Relaxed crystal structures

Sr6Mn3O11 (Immm), relaxed in r2SCAN+U:
{"group": "Immm", "cell": {"a": 11.482, "b": 3.791, "c": 12.572}, "sites": [["Sr", "8m", 0.3323, 0, 0.3591], ["Sr", "4i", 0, 0, 0.3447], ["Mn", "2a", 0, 0, 0], ["Mn", "4e", 0.3379, 0, 0], ["O", "4e", 0.1649, 0, 0], ["O", "2d", 0.5, 0, 0.5], ["O", "4f", 0.3572, 0.5, 0], ["O", "4i", 0, 0, 0.1541], ["O", "8m", 0.3445, 0, 0.1554]]}

Sr4Mn2O7 (C2/m), relaxed in r2SCAN+U:
{"group": "C2/m", "cell": {"a": 13.153, "b": 3.801, "c": 7.635, "beta": 106.93}, "sites": [["Sr", "4i", 0.6392, 0, 0.0694], ["Sr", "4i", 0.654, 0, 0.5769], ["Mn", "4i", -0.0028, 0, 0.257], ["O", "2a", 0, 0, 0], ["O", "4i", 0.4974, 0, 0.2848], ["O", "4i", 0.151, 0, 0.3461], ["O", "4i", 0.1593, 0, 0.8139]]}

Sr4Mn2O7 (Amm2), relaxed in r2SCAN+U:
{"group": "Amm2", "cell": {"a": 5.563, "b": 5.548, "c": 12.444}, "sites": [["Sr", "2b", 0.5, 0, 0.138], ["Sr", "2b", 0.5, 0, 0.8569], ["Sr", "2a", 0, 0, 0.6377], ["Sr", "2a", 0, 0, 0.374], ["Mn", "2a", 0, 0, 0.9897], ["Mn", "2b", 0.5, 0, 0.5054], ["O", "8f", 0.2417, 0.2426, 0.009], ["O", "2a", 0, 0, 0.8269], ["O", "2b", 0.5, 0, 0.6595], ["O", "2b", 0.5, 0, 0.3443]]}

Sr6Mn3O10 (Immm), relaxed in r2SCAN+U:
{"group": "Immm", "cell": {"a": 11.026, "b": 3.907, "c": 12.754}, "sites": [["Sr", "8m", 0.3367, 0, 0.3456], ["Sr", "4i", 0, 0, 0.3655], ["Mn", "2a", 0, 0, 0], ["Mn", "4e", 0.3222, 0, 0], ["O", "2b", 0, 0.5, 0.5], ["O", "2d", 0.5, 0, 0.5], ["O", "4f", 0.3052, 0.5, 0], ["O", "4i", 0, 0, 0.1578], ["O", "8m", 0.3169, 0, 0.1546]]}

Sr4Mn2O7 (C2/m), relaxed in r2SCAN:
{"group": "C2/m", "cell": {"a": 13.13, "b": 3.785, "c": 7.603, "beta": 106.87}, "sites": [["Sr", "4i", 0.6396, 0, 0.0697], ["Sr", "4i", 0.6529, 0, 0.5764], ["Mn", "4i", -0.0024, 0, 0.2566], ["O", "2a", 0, 0, 0], ["O", "4i", 0.4978, 0, 0.2813], ["O", "4i", 0.1511, 0, 0.3442], ["O", "4i", 0.1584, 0, 0.8145]]}
